Relaxed structures from a DFT study of an O vacancy near the interface of amorphous ZrO2 on amorphous Al2O3

They can include metastable forms and reference structures, such as a clean host or a free molecule. Learned potentials proposed many of the starting structures, and made any amorphous part.

A periodic cell (Al104O315Zr80, charge +2), relaxed in HSE06:
499
Lattice="11 11 0 -11 11 0 0 0 23.5601" pbc="T T T"
O 2.577 2.791 0.042
Al 3.386 7.18 0.026
O -4.55 13.619 0.008
Al 0.947 1.618 0.054
Al -3.254 5.304 0.143
Al 1.462 12.854 0.058
O 0.749 15.507 0.148
Zr 0.069 17.626 0.078
Zr 0.195 6.689 0.196
O -3.011 7.004 0.403
O -3.528 18.344 0.409
O 3.691 5.422 0.532
Zr -6.059 9.555 0.511
Zr 4.777 13.164 0.456
Zr 1.322 9.638 0.569
O 2.316 11.392 0.625
Zr -6.513 13.211 0.598
O -1.374 14.095 0.565
O 3.681 16.377 0.556
Zr -9.586 9.615 0.677
Zr -2.868 12.835 0.797
Zr 8.433 12.948 0.844
Zr -2.642 8.785 0.992
Zr 8.305 8.964 1.029
Zr 4.689 9.936 1.033
O -0.411 2.327 1.068
O -6.344 7.552 1.136
O -0.587 8.439 1.077
O -0.563 19.476 1.087
O 1.83 7.651 1.191
O 1.883 18.535 1.151
O -9.2 11.6 1.281
O 4.524 7.725 1.386
O -2.327 11.005 1.409
O 8.671 11.069 1.392
O -4.448 9.628 1.581
O -3.596 16.028 1.63
O 6.518 9.743 1.706
O -3.777 4.942 1.793
O -7.624 9.715 1.768
O 0.907 13.078 1.759
Zr 5.319 5.732 1.915
O -0.709 5.955 2.022
O 4.947 14.589 2.004
O -6.041 14.679 2.033
Zr 5.201 16.654 1.969
O 4.704 11.979 2.058
O -0.726 16.984 2.117
Zr -0.078 4.043 2.198
O -6.55 12.098 2.2
Zr -0.031 14.925 2.2
O 0.815 9.939 2.542
O 3.292 9.875 2.463
O -3.919 12.691 2.664
O 7.242 12.806 2.675
O 1.179 20.468 2.735
Zr 2.074 11.669 2.839
Zr 2.945 19.022 2.99
O 1.589 4.241 3.057
O -2.332 8.957 3.098
O 8.664 8.994 3.112
O 1.562 15.389 3.135
Zr 3.06 7.948 3.174
Zr -0.277 8.114 3.167
Zr -3.459 10.791 3.218
Zr -8.374 11.189 3.158
Zr -0.29 18.956 3.153
Zr 7.482 10.863 3.283
O 3.936 6.137 3.361
O 6.647 6.745 3.369
O -4.362 6.798 3.402
O 3.925 17.298 3.409
Zr -2.785 16.376 3.488
O -1.563 3.692 3.573
Zr -2.873 5.388 3.599
O -1.539 14.651 3.61
Zr 5.223 13.439 3.673
Zr -5.755 13.465 3.711
O 1.375 7.036 3.781
O 1.442 18.011 3.856
O 3.336 12.626 4.113
O -7.546 12.613 4.33
O -4.09 14.969 4.268
O -1.557 6.958 4.42
O -7.551 9.45 4.424
O -4.744 9.738 4.423
O -2.027 11.637 4.385
O 9.043 11.617 4.355
O 6.882 14.962 4.367
O -1.592 17.933 4.441
O 6.226 9.722 4.465
O -9.87 11.668 4.496
O 0.986 11.824 4.533
Zr 2.605 5.068 4.611
O 4.36 15.054 4.633
Zr 2.566 16.171 4.628
O -6.628 15.019 4.712
Zr 7.49 8.029 4.873
Zr -3.511 8.057 4.878
O 3.549 8.573 4.984
O 0.045 8.962 5.006
Zr 8.374 13.468 5.048
O 0.017 19.879 5.035
Zr -2.657 13.506 5.079
O 6.457 12.542 5.201
O -4.597 12.633 5.314
Zr -0.543 10.831 5.608
Zr 10.505 10.779 5.571
O 1.8 3.473 5.654
O -3.492 6.017 5.702
O 1.845 14.504 5.687
O -3.504 17.03 5.713
O -2.306 9.422 5.827
O 8.685 9.404 5.819
Zr 2.335 12.492 6.016
Zr -5.237 15.867 6.021
Zr 5.676 15.947 5.996
Zr 4.803 9.531 6.146
Zr -6.251 9.622 6.099
Zr -8.694 12.486 6.071
O 1.549 6.015 6.172
Zr -0.198 7.199 6.202
O 1.512 17.034 6.245
O -0.869 1.933 6.258
O -0.813 5.204 6.334
O 4.145 11.498 6.314
O -0.954 12.982 6.304
Zr -0.238 18.21 6.254
O 4.103 6.022 6.432
O -0.848 16.206 6.367
O 4.065 17.152 6.367
O -6.882 11.504 6.456
O -4.574 8.423 6.578
O 6.478 8.389 6.625
O -3.068 3.38 6.796
O 1.304 10.927 6.822
O -3.244 14.492 6.751
O -9.704 10.898 6.85
O 4.893 14.355 7.15
Zr 0.753 4.186 7.241
O -6.128 14.36 7.231
Zr 0.717 15.164 7.235
Zr 5.76 12.467 7.42
O 1.089 8.148 7.509
Zr -5.216 12.522 7.458
Zr -2.507 5.206 7.562
Zr 7.825 9.726 7.613
Zr -3.196 9.751 7.605
O -1.052 10.526 7.647
O 9.927 10.532 7.626
O -3.194 11.834 7.648
O 7.785 11.816 7.583
Zr -2.538 16.237 7.596
O 1.05 19.152 7.568
Zr 2.846 6.967 7.727
O -1.592 7.269 7.744
O -7.274 8.828 7.774
Zr 2.769 17.978 7.815
O -1.637 18.292 7.784
O 1.646 2.396 7.936
O -4.589 5.324 7.925
O 3.761 8.808 7.916
O -5.184 10.428 7.88
O 5.825 10.419 7.926
O 1.601 13.372 7.924
O -4.595 16.378 7.976
Zr -1.473 1.679 8.212
Zr -1.421 12.645 8.288
O -0.923 3.766 8.459
Zr 0.763 9.926 8.516
O -0.979 14.745 8.476
Zr 0.713 20.964 8.546
O 1.56 5.493 8.56
O 1.516 16.442 8.59
O 4.012 12.055 8.93
O -6.922 12.097 9.026
Zr 5.123 15.235 9.038
Zr -5.883 15.289 9.07
O -4.766 13.509 9.228
O 6.183 13.45 9.198
O 4.106 6.117 9.444
O 4.125 17.066 9.409
O 0.019 0.823 9.524
O -2.645 9.262 9.472
O 8.382 9.276 9.503
Zr -6.671 10.091 9.5
Zr 4.333 10.084 9.537
O -2.416 5.568 9.581
O 0.056 11.796 9.552
O -2.417 16.569 9.621
O 3.246 3.706 9.787
O -8.77 10.489 9.808
O 2.224 10.468 9.833
Zr -8.727 12.847 9.838
Zr 2.256 12.802 9.813
O 3.254 14.666 9.775
Zr -1.52 7.444 9.936
Zr -1.523 18.436 9.971
O -2.056 2.206 10.111
O -5.246 8.545 10.096
O 0.05 8.754 10.071
O 0.066 19.733 10.099
O 5.779 8.54 10.161
O -2.031 13.167 10.156
O 2.34 18.428 10.167
O 2.301 7.446 10.284
Zr 2.156 5.371 10.507
Zr 2.169 16.319 10.5
Zr -1.376 4.065 10.628
O 0.876 3.739 10.658
O -5.175 10.966 10.698
O 5.849 10.983 10.688
O 0.879 14.712 10.671
Zr -1.385 15.054 10.655
O -0.35 6.084 11.094
Zr -6.502 7.31 11.053
Zr 4.492 7.322 11.106
Zr -5.42 12.916 11.068
Zr 5.599 12.911 11.096
O -5.412 15.069 11.091
O 5.617 15.061 11.058
O -0.35 17.059 11.112
Zr -3.716 9.638 11.193
Zr 7.287 9.632 11.206
O -7.335 9.127 11.423
Zr -0.803 0.887 11.463
O 3.682 9.151 11.457
Zr -0.784 11.864 11.498
O 3.699 12.635 11.485
O -7.32 12.695 11.501
O -2.547 7.878 11.592
Zr 1.573 8.969 11.603
O -2.538 18.873 11.623
Zr 1.567 19.954 11.594
O 1.289 1.458 11.773
O 1.301 12.437 11.785
O -2.749 11.309 11.927
O 8.246 11.336 11.919
O -2.743 4.476 12.135
O 3.27 5.949 12.199
O -4.816 6.59 12.166
O 6.185 6.579 12.207
O -2.754 15.454 12.157
O 3.257 16.972 12.168
O -0.808 2.765 12.253
Al -4.459 4.86 12.258
O -0.031 10.116 12.316
O -0.8 13.747 12.282
Al -4.472 15.844 12.292
O -0.018 21.139 12.278
Al 0.899 3.201 12.382
Al 0.907 14.178 12.397
Al -0.214 6.3 12.871
Al -8.273 12.236 12.94
Al 2.74 12.211 12.946
O -4.534 13.078 12.889
O 6.457 13.077 12.913
Al -0.211 17.27 12.887
O 1.148 7.476 13.012
O 1.146 18.463 12.996
Al -3.441 7.364 13.109
O -4.05 9.112 13.148
Al -3.438 18.354 13.134
O 0.714 4.819 13.204
O 6.962 9.107 13.166
O 0.723 15.794 13.218
O -8.882 10.465 13.401
O 2.115 10.456 13.428
Al -2.896 12.322 13.507
Al 8.105 12.33 13.504
O 2.209 2.908 13.573
O 2.222 13.882 13.582
O -1.887 6.33 13.67
O -1.883 17.304 13.689
Al 2.77 6.591 13.813
O -6.754 11.637 13.805
O 4.239 11.624 13.848
O -1.175 11.745 13.847
O 9.831 11.762 13.822
Al 2.775 17.576 13.807
O -4.38 4.634 14.013
Al -10.676 10.683 14.049
O -4.389 15.605 14.047
Al -2.592 4.553 14.103
O -7.438 8.191 14.134
O 3.576 8.182 14.139
Al 0.32 10.663 14.091
Al -2.598 15.536 14.135
O -2.368 2.818 14.429
Al -7.412 10.018 14.424
Al -5.378 12.532 14.367
Al 5.624 12.511 14.4
Al 3.585 10.002 14.459
O -2.373 13.801 14.452
O 4.398 16.867 14.622
O 4.393 5.862 14.678
O -3.988 11.456 14.702
O 7.034 11.453 14.706
Al 1.517 4.098 14.846
Al -4.147 9.683 14.832
Al 6.855 9.684 14.844
O -4.221 7.34 14.877
O 6.788 7.317 14.901
Al 1.525 15.048 14.871
O 0.851 1.187 15.077
Al -0.789 2.118 15.066
O 0.84 12.168 15.116
Al -0.798 13.095 15.1
O 1.96 5.838 15.248
Al -6.088 7.53 15.174
Al 4.922 7.531 15.195
O 1.976 16.79 15.244
Al -5.602 15.597 15.312
Al 5.398 15.604 15.27
O -0.19 3.828 15.436
O -5.817 9.496 15.449
O -0.197 9.625 15.424
O -0.194 20.622 15.36
O 5.192 9.479 15.454
O 5.223 13.814 15.532
O -0.189 14.803 15.463
O -5.797 13.784 15.566
O -2.778 9.176 15.829
O 8.228 9.167 15.829
O -2.59 5.201 15.93
O -7.914 10.822 15.939
O 3.043 10.744 15.985
O -2.588 16.18 15.965
Al -2.807 7.306 16.067
Al -2.802 18.293 16.085
O 2.371 3.197 16.173
Al -8.813 12.344 16.208
O 2.37 14.144 16.206
Al 2.173 12.288 16.262
O -1.03 7.059 16.353
O -1.028 18.045 16.36
Al 9.326 10.405 16.529
O -1.402 12.191 16.51
O 9.623 12.203 16.47
Al -0.786 5.172 16.564
Al -1.689 10.394 16.581
Al -0.79 16.142 16.596
Al 0.044 19.422 16.634
Al 0.037 8.43 16.703
O -6.693 7.328 16.826
O 4.327 7.377 16.862
Al 2.248 6.234 16.995
O 5.829 15.839 17.027
Al 2.234 17.181 16.99
O -5.158 15.866 17.057
Al -6.655 10.284 17.156
Al 4.334 10.28 17.213
Al -5.532 13.387 17.343
Al 5.489 13.402 17.307
O 1.598 18.854 17.295
Al -3.382 4.602 17.437
O 1.583 7.873 17.394
O 5.248 11.738 17.405
O 0.717 5.411 17.472
O -3.792 13.804 17.511
O 7.244 13.805 17.518
Al -3.368 15.589 17.49
O 0.698 16.403 17.506
O -3.695 7.166 17.625
O -5.74 11.716 17.58
O -3.657 18.163 17.666
O -0.643 9.676 17.85
O -3.012 10.948 17.844
O 8.052 10.961 17.829
Al -2.526 12.627 17.761
Al 8.53 12.641 17.75
O -0.629 20.671 17.778
O -8.512 12.547 17.916
Al 2.513 3.394 17.955
O -1.44 4.306 18.043
Al -5.424 7.602 17.982
Al 5.615 7.646 18.004
O 2.46 12.495 17.972
Al 2.51 14.338 17.998
O 3.183 5.178 18.091
O -1.465 15.286 18.089
O 3.176 16.136 18.091
O -5.505 9.319 18.201
O 5.575 9.367 18.248
O -8.064 10.02 18.333
O 2.937 10.011 18.427
Al 4.913 4.997 18.639
O 4.403 14.132 18.602
O -6.607 14.181 18.613
Al 4.904 15.938 18.623
Al 2.1 19.601 18.818
Al 2.065 8.615 18.94
Al -4.184 10.24 18.915
Al 6.975 10.187 18.944
Al 0.112 4.991 19.126
O 1.138 3.491 19.154
O -3.444 5.073 19.159
O 1.126 14.469 19.166
Al 0.087 15.96 19.18
O -3.448 16.061 19.225
O -1.812 2.059 19.309
O -5.689 6.54 19.339
O -1.974 13.044 19.349
O 5.329 6.601 19.363
O -1.319 6.785 19.355
Al -3.063 6.91 19.371
Al -8.276 11.459 19.365
Al -3.003 17.901 19.414
Al -0.287 21.31 19.39
Al -0.323 10.323 19.474
Al 2.687 11.46 19.473
O -1.27 17.662 19.495
Al -2.245 3.83 19.705
O -3.45 8.821 19.717
O 7.786 8.808 19.712
O -10.085 11.532 19.708
O 0.856 11.565 19.816
Al -2.261 14.803 19.809
O 0.645 19.881 19.802
O 0.591 8.882 19.952
O 1.121 6.193 20.053
O 1.115 17.154 20.077
O 3.048 18.864 20.076
O 3.04 7.919 20.201
Al 1.037 2.189 20.336
O 6.794 11.39 20.323
O -4.381 11.379 20.375
O -8.215 12.933 20.449
Al 1.007 13.25 20.445
Al -0.15 7.354 20.464
O -1.629 10.774 20.531
O 2.759 12.953 20.505
O 5.351 15.391 20.473
O -5.722 15.48 20.502
Al -0.061 18.411 20.467
O 9.524 10.807 20.559
Al 3.992 14.168 20.6
Al -7.078 14.257 20.557
O -0.855 4.392 20.682
O -7.146 10.56 20.651
O 3.827 10.612 20.728
Al -2.806 12.268 20.74
Al 8.345 12.289 20.723
O -0.79 15.143 20.763
Al 2.672 17.246 20.904
Al 2.652 6.313 20.965
O 7.777 14.005 20.957
O -3.732 6.876 21.119
O -3.281 14.023 21.087
Al -5.28 6.018 21.174
Al 5.742 6.103 21.186
O -3.685 17.932 21.154
Al -7.056 8.821 21.283
O 2.96 15.482 21.309
O 2.894 4.521 21.365
Al -3.768 8.603 21.424
Al 7.361 8.675 21.433
Al 4.028 8.875 21.374
Al 5.338 11.245 21.43
Al -5.866 11.497 21.422
O 5.089 13.194 21.647
O -6.03 13.3 21.628
O 5.747 9.327 21.667
O -6.72 6.866 21.859
O 4.36 6.971 21.943
Al 6.399 14.425 21.865
Al -4.698 14.483 21.936
O 0.396 2.402 21.996
O -5.38 9.132 22.001
O -0.591 7.279 22.134
O -0.265 18.807 22.14
O 0.493 13.372 22.189
Al -0.591 3.851 22.342
Al -1.485 10.605 22.266
Al 9.704 10.681 22.296
O -2.448 12.054 22.497
O 8.796 12.192 22.509
O 1.968 6.501 22.61
O -2.669 9.341 22.58
O 8.47 9.455 22.588
Al -0.65 14.843 22.584
O 1.923 17.342 22.563
O -4.658 5.032 22.66
O -4.609 16.102 22.656
O -7.923 8.919 22.893
O 0.094 10.457 22.892
O -10.713 10.882 23.033
O -1.55 16.425 22.998
Al 2.443 4.554 23.118
O 3.252 9.017 23.07
Al 2.494 15.562 23.074
O 5.148 11.29 23.203
O -6.129 11.367 23.187
O -1.962 4.135 23.417
O 0.62 4.609 23.544
O 6.706 13.625 23.54
O 2.919 13.86 23.471
Al 3.314 18.069 23.513
Al -3.196 16.695 23.555

A periodic cell (Al104O315Zr80, charge +1, net moment 1 μB), relaxed in HSE06:
499
Lattice="11 11 0 -11 11 0 0 0 23.5601" pbc="T T T"
O 2.574 2.808 0.049
O -4.569 13.632 0.008
O 6.675 13.617 0.03
Al 0.942 1.645 0.07
Al -3.244 5.349 0.147
Zr 0.19 6.83 0.11
Al 3.397 7.174 0.055
O 0.738 15.508 0.145
Zr 0.075 17.611 0.068
O -3.049 7.061 0.377
O -3.486 18.336 0.395
O 3.708 5.417 0.535
Zr -6.038 9.531 0.479
Zr 4.712 13.095 0.469
O -1.378 14.103 0.535
O 3.676 16.33 0.529
Zr 1.367 9.575 0.61
Zr -6.524 13.209 0.601
Zr -9.564 9.614 0.651
O 2.509 11.349 0.69
Zr -2.887 12.876 0.824
Zr 8.435 12.993 0.861
Zr -2.643 8.824 1.018
Zr 8.327 8.951 1.038
O -0.407 2.367 1.083
O -6.373 7.529 1.146
O -0.581 8.552 1.052
Zr 4.69 9.917 1.06
O 1.895 18.535 1.115
O -0.549 19.467 1.087
O 1.9 7.62 1.315
O -9.187 11.607 1.27
O 4.556 7.711 1.401
O -2.345 11.037 1.424
O 8.619 11.088 1.389
O -4.456 9.642 1.59
O -3.587 16.005 1.586
O -7.6 9.725 1.732
O 6.527 9.662 1.712
O 0.856 12.965 1.712
O -3.783 4.971 1.791
Zr 5.317 5.73 1.934
Zr 5.184 16.61 1.948
O -0.685 6.087 2.018
O 4.918 14.556 1.998
O -6.047 14.677 2.039
O 4.968 11.937 2.113
O -0.733 16.944 2.089
Zr -0.083 4.148 2.152
O -6.552 12.103 2.205
Zr 0.002 14.853 2.151
O 0.881 9.841 2.635
O 3.372 9.881 2.559
O -3.937 12.707 2.68
O 1.213 20.462 2.698
Zr 2.032 11.624 2.849
O 7.407 12.892 2.798
Zr -8.003 8.013 2.936
O 1.57 4.277 3.048
Zr -0.272 8.082 3.147
O -2.327 8.98 3.109
O 8.66 9.001 3.127
Zr -8.361 11.178 3.141
O 1.58 15.339 3.101
Zr -0.246 18.927 3.136
Zr 3.038 7.951 3.199
Zr -3.464 10.81 3.242
Zr 7.426 10.874 3.22
O 3.927 6.144 3.375
O 6.668 6.705 3.363
O -4.363 6.824 3.411
Zr -2.734 16.361 3.404
O 3.948 17.276 3.403
O -1.553 3.746 3.555
Zr -2.897 5.396 3.631
O -1.527 14.625 3.571
Zr 5.218 13.445 3.695
Zr -5.762 13.47 3.715
O 1.49 17.979 3.76
O 1.354 7.03 3.88
O 3.318 12.608 4.064
O -7.563 12.623 4.319
O -4.059 14.992 4.261
O -1.585 6.968 4.438
O -7.543 9.443 4.394
O -4.761 9.749 4.421
O -2.026 11.672 4.386
O 6.848 14.98 4.386
O -1.581 17.893 4.384
O 6.277 9.737 4.503
O 8.938 11.478 4.481
O -9.87 11.645 4.488
O 0.946 11.849 4.544
Zr 2.603 5.066 4.612
O 4.317 15.048 4.638
Zr 2.522 16.196 4.606
O -6.612 15.029 4.718
Zr 7.484 8.005 4.861
Zr -3.514 8.067 4.877
O 3.546 8.547 5.04
O -0.002 8.961 5.029
Zr 8.377 13.433 4.996
O 0.082 19.863 4.967
Zr -2.662 13.536 5.078
O 6.412 12.581 5.235
O -4.599 12.643 5.314
O 1.802 3.467 5.643
Zr 10.552 10.748 5.551
Zr -0.562 10.824 5.607
O -3.51 6.016 5.707
O 1.805 14.528 5.671
O -2.357 9.488 5.814
O -3.524 17.076 5.78
O 8.859 9.042 5.981
Zr 2.308 12.514 6.004
Zr -5.212 15.861 6.032
Zr 5.621 15.978 5.98
Zr -6.265 9.619 6.087
Zr -8.697 12.486 6.065
O -0.842 1.917 6.203
O 1.577 5.989 6.2
Zr -0.162 7.188 6.178
Zr 4.791 9.537 6.163
O 1.414 17.083 6.199
O -0.797 5.2 6.317
O 4.118 11.514 6.306
O -0.976 13.032 6.32
O 3.996 17.167 6.347
Zr -0.422 18.284 6.274
O -6.886 11.507 6.436
O -0.926 16.242 6.383
O 4.125 6.016 6.462
O -4.591 8.422 6.574
O 6.465 8.422 6.629
O -2.992 3.334 6.787
O 1.293 10.945 6.822
O -3.309 14.508 6.754
O -9.699 10.891 6.855
O 4.87 14.371 7.137
Zr 0.766 4.189 7.24
O -6.152 14.354 7.242
Zr 0.658 15.197 7.193
Zr 5.737 12.47 7.395
Zr -2.503 5.202 7.529
O 1.102 8.146 7.504
O 7.762 11.797 7.539
Zr -5.225 12.53 7.454
Zr 7.827 9.711 7.626
Zr -3.216 9.765 7.603
O -1.06 10.531 7.647
O 9.907 10.57 7.599
O 0.953 19.178 7.558
Zr 2.863 6.959 7.732
O -1.583 7.271 7.718
O -3.203 11.846 7.668
Zr -2.579 16.229 7.662
O -7.316 8.834 7.758
Zr 2.672 18.001 7.77
O 1.658 2.399 7.927
O -4.595 5.306 7.897
O 3.757 8.813 7.938
O -5.203 10.431 7.873
O 5.805 10.432 7.944
O 1.565 13.398 7.912
O -1.68 18.23 7.909
O -4.622 16.373 8.017
Zr -1.517 1.712 8.144
Zr -1.421 12.65 8.293
O -0.911 3.774 8.444
Zr 0.759 9.919 8.505
O -1.015 14.765 8.489
O 1.559 5.498 8.574
O 1.499 16.435 8.561
Zr 0.677 20.989 8.558
O 3.975 12.06 8.922
O -6.951 12.086 9.012
Zr 5.106 15.243 9.021
Zr -5.916 15.277 9.082
O -4.79 13.501 9.24
O 6.159 13.453 9.182
O 4.105 17.069 9.397
O 0.006 0.847 9.503
O 4.088 6.117 9.461
O -2.654 9.262 9.465
O 8.357 9.296 9.508
Zr -6.693 10.09 9.489
Zr 4.318 10.095 9.541
O -2.421 5.567 9.553
O 0.052 11.8 9.553
O -2.471 16.547 9.698
O 3.218 3.705 9.816
O -8.794 10.485 9.817
O 2.207 10.46 9.838
Zr -8.743 12.844 9.834
Zr 2.235 12.811 9.793
O 3.24 14.669 9.765
Zr -1.529 7.444 9.913
Zr -1.54 18.422 10.014
O -2.078 2.215 10.075
O -5.256 8.546 10.083
O 0.036 8.758 10.064
O 2.301 18.427 10.14
O 0.036 19.749 10.109
O 5.765 8.547 10.175
O -2.035 13.164 10.165
O 2.287 7.452 10.306
Zr 2.124 5.38 10.523
Zr 2.162 16.326 10.474
Zr -1.39 4.059 10.604
O 0.844 3.743 10.655
O -5.19 10.961 10.692
O 5.829 10.996 10.698
O 0.865 14.727 10.674
Zr -1.399 15.051 10.673
Zr -6.508 7.303 11.029
O 5.608 15.076 11.045
O -0.354 6.094 11.081
Zr 4.474 7.326 11.115
Zr -5.427 12.909 11.083
Zr 5.585 12.928 11.086
O -5.425 15.062 11.104
O -0.361 17.065 11.128
Zr -3.724 9.638 11.184
Zr 7.261 9.644 11.216
Zr -0.816 0.886 11.436
O -7.351 9.112 11.408
O 3.67 9.158 11.469
Zr -0.791 11.865 11.5
O 3.688 12.648 11.478
O -7.329 12.674 11.499
O -2.561 7.875 11.576
Zr 1.563 8.978 11.598
O -2.562 18.895 11.646
Zr 1.552 19.953 11.587
O 1.272 1.461 11.768
O 1.292 12.444 11.78
O -2.76 11.311 11.927
O 8.237 11.346 11.914
O -2.749 4.485 12.123
O -0.834 2.754 12.236
Al -4.464 4.869 12.248
O 3.26 5.951 12.211
O -4.828 6.599 12.16
O 6.172 6.581 12.213
O -2.762 15.443 12.185
O 3.239 16.985 12.158
O -0.044 10.117 12.322
O -0.805 13.743 12.294
Al -4.481 15.847 12.296
O -0.028 21.148 12.276
Al 0.872 3.198 12.375
Al 0.901 14.184 12.396
Al -0.224 6.306 12.86
Al -8.288 12.236 12.939
Al 2.732 12.218 12.937
O -4.543 13.075 12.901
O 6.449 13.091 12.904
Al -0.218 17.273 12.903
O 1.138 7.479 13.016
O 1.137 18.47 13.004
Al -3.447 7.369 13.1
O -4.049 9.118 13.146
Al -3.459 18.364 13.146
O 0.692 4.817 13.194
O 6.931 9.119 13.176
O 0.708 15.794 13.229
O -8.89 10.467 13.397
O 2.106 10.465 13.424
Al -2.904 12.322 13.513
Al 8.101 12.343 13.495
O 2.191 2.912 13.562
O 2.216 13.887 13.579
O -1.895 6.338 13.661
O -1.894 17.313 13.696
Al 2.76 6.601 13.818
O -6.772 11.648 13.824
O 4.23 11.636 13.846
O 9.82 11.764 13.828
Al 2.773 17.586 13.806
O -1.187 11.742 13.856
O -4.384 4.649 14.004
Al -10.688 10.686 14.045
Al -2.597 4.562 14.091
O -7.444 8.2 14.141
O 3.569 8.19 14.146
Al 0.313 10.667 14.096
Al -2.61 15.536 14.138
O -4.401 15.614 14.052
O -2.372 2.829 14.425
Al -7.427 10.022 14.431
Al -5.387 12.533 14.383
Al 5.616 12.526 14.391
Al 3.575 10.01 14.452
O -2.384 13.801 14.463
O 4.396 16.882 14.626
O 4.382 5.874 14.691
O -3.995 11.456 14.709
O 7.028 11.471 14.7
Al 1.511 4.091 14.841
Al -4.145 9.682 14.834
Al 6.85 9.706 14.85
O 6.781 7.322 14.908
O -4.22 7.353 14.878
Al 1.519 15.05 14.871
O 0.848 1.187 15.074
Al -0.796 2.118 15.066
O 0.833 12.173 15.116
Al -0.807 13.097 15.104
O 1.947 5.833 15.245
Al -6.089 7.545 15.178
Al 4.918 7.542 15.202
O 1.975 16.792 15.243
Al -5.61 15.608 15.317
Al 5.403 15.621 15.269
O -0.195 3.826 15.43
O -0.195 9.634 15.441
O -0.196 20.627 15.366
O -5.815 9.503 15.454
O 5.188 9.493 15.456
O 5.222 13.832 15.523
O -0.195 14.803 15.466
O -5.803 13.8 15.565
O -2.773 9.184 15.833
O 8.225 9.178 15.827
O -2.594 5.211 15.923
O 3.03 10.737 15.98
O -7.932 10.8 15.952
O -2.595 16.187 15.964
Al -2.804 7.311 16.065
Al -2.802 18.3 16.083
O 2.363 3.188 16.171
Al -8.819 12.33 16.214
O 2.368 14.144 16.202
O -1.025 7.061 16.342
Al 2.174 12.287 16.256
O -1.029 18.051 16.358
Al 9.328 10.41 16.534
O -1.408 12.194 16.517
O 9.624 12.21 16.477
Al -0.795 5.167 16.558
Al -1.684 10.398 16.592
Al -0.799 16.141 16.594
Al 0.045 19.427 16.641
Al 0.034 8.432 16.714
O -6.672 7.359 16.835
O 4.34 7.402 16.869
Al 2.222 6.222 16.995
O 5.842 15.857 17.023
Al 2.216 17.173 16.992
O -5.16 15.869 17.061
Al -6.641 10.274 17.162
Al 4.345 10.268 17.192
Al -5.54 13.397 17.339
Al 5.488 13.4 17.293
O 1.6 18.853 17.297
Al -3.371 4.59 17.434
O 1.578 7.866 17.401
O 5.239 11.74 17.367
O 0.704 5.397 17.47
O -5.76 11.73 17.536
O -3.798 13.804 17.523
O 7.238 13.8 17.509
Al -3.371 15.591 17.491
O 0.686 16.403 17.504
O -3.674 7.188 17.636
O -3.648 18.172 17.668
O 8.055 10.966 17.833
Al -2.529 12.63 17.772
Al 8.531 12.648 17.756
O -0.627 20.677 17.785
O -0.644 9.677 17.869
O -2.999 10.946 17.865
O -8.529 12.54 17.922
Al 2.503 3.388 17.955
O -1.46 4.279 18.023
Al -5.404 7.61 17.99
Al 5.628 7.657 18.01
O 2.475 12.491 17.962
Al 2.525 14.333 17.993
O 3.176 5.178 18.075
O -1.476 15.276 18.075
O 3.183 16.139 18.079
O -5.467 9.33 18.236
O 5.595 9.379 18.25
O -8.045 10.013 18.347
O 2.959 10 18.42
Al 4.901 5.002 18.634
O 4.416 14.137 18.589
O -6.623 14.182 18.606
Al 4.914 15.942 18.621
Al 2.116 19.592 18.823
Al 2.079 8.611 18.944
Al -4.125 10.207 18.96
Al 6.993 10.186 18.958
Al 0.099 4.995 19.128
O 1.132 14.468 19.147
O 1.132 3.491 19.16
O -3.44 5.074 19.155
Al 0.085 15.96 19.18
O -3.442 16.07 19.224
O -1.827 2.063 19.322
O -5.671 6.542 19.34
O -1.277 6.738 19.286
O 5.329 6.603 19.358
Al -3.025 6.902 19.366
Al -8.271 11.456 19.375
O -1.963 13.037 19.355
Al -2.984 17.905 19.411
Al -0.282 21.309 19.403
Al -0.307 10.326 19.494
Al 2.716 11.45 19.461
O -1.251 17.672 19.477
Al -2.257 3.827 19.718
O 7.813 8.811 19.718
O -10.08 11.53 19.728
O -3.338 8.824 19.754
O 0.894 11.552 19.805
Al -2.262 14.803 19.8
O 0.66 19.881 19.802
O 1.14 6.187 20.048
O 0.599 8.876 19.96
O 1.131 17.153 20.061
O 3.068 18.85 20.073
O 3.052 7.92 20.203
O 6.796 11.395 20.328
Al 1.038 2.195 20.352
Al -0.147 7.338 20.429
O -4.338 11.365 20.392
Al 1.035 13.246 20.418
O -8.214 12.929 20.458
O 2.787 12.947 20.476
O 5.355 15.389 20.476
O -5.725 15.479 20.485
Al -0.044 18.408 20.464
O -1.528 10.824 20.631
O 9.527 10.818 20.569
Al 4.01 14.164 20.608
Al -7.08 14.258 20.558
O -0.864 4.394 20.678
O -7.108 10.549 20.651
O 3.831 10.601 20.742
Al 8.341 12.298 20.741
O -0.798 15.18 20.734
Al -2.773 12.267 20.768
Al 2.682 17.226 20.906
Al 2.667 6.318 20.972
O 7.762 14.011 20.977
O -3.696 6.871 21.11
O -3.274 14.024 21.081
O -3.671 17.931 21.146
Al -5.252 6.015 21.168
Al 5.752 6.101 21.172
Al -7.008 8.797 21.27
O 2.96 15.457 21.31
O 2.899 4.523 21.372
Al 7.382 8.671 21.439
Al 4.045 8.855 21.389
Al 5.348 11.224 21.442
Al -5.836 11.494 21.423
Al -3.653 8.596 21.472
O 5.765 9.317 21.645
O -6.017 13.291 21.607
O 5.085 13.19 21.68
O -6.7 6.852 21.855
O 4.379 6.966 21.941
Al 6.399 14.414 21.92
Al -4.696 14.479 21.926
O 0.395 2.433 22.009
O -0.722 7.187 22.041
O -5.31 9.104 22.002
O 0.491 13.41 22.126
O -0.252 18.807 22.134
Al 9.701 10.699 22.308
Al -0.578 3.904 22.356
Al -1.375 10.728 22.387
O -2.469 12.091 22.533
O 8.796 12.209 22.522
O 1.923 17.316 22.549
O 1.994 6.524 22.61
O -2.541 9.393 22.606
O 8.48 9.461 22.596
Al -0.639 14.845 22.554
O -4.596 16.1 22.626
O -4.642 5.042 22.666
O -7.891 8.906 22.868
O -10.718 10.897 23.045
O -1.541 16.425 22.962
Al 2.437 4.578 23.127
O 3.287 8.994 23.095
O 0.209 10.921 23.122
Al 2.474 15.474 23.075
O 5.185 11.257 23.213
O -6.113 11.36 23.187
O -1.964 4.152 23.438
O 0.626 4.667 23.543
Al 1.353 12.585 23.539
O 2.836 13.755 23.465
Al -3.184 16.69 23.52
Al 3.311 18.033 23.492
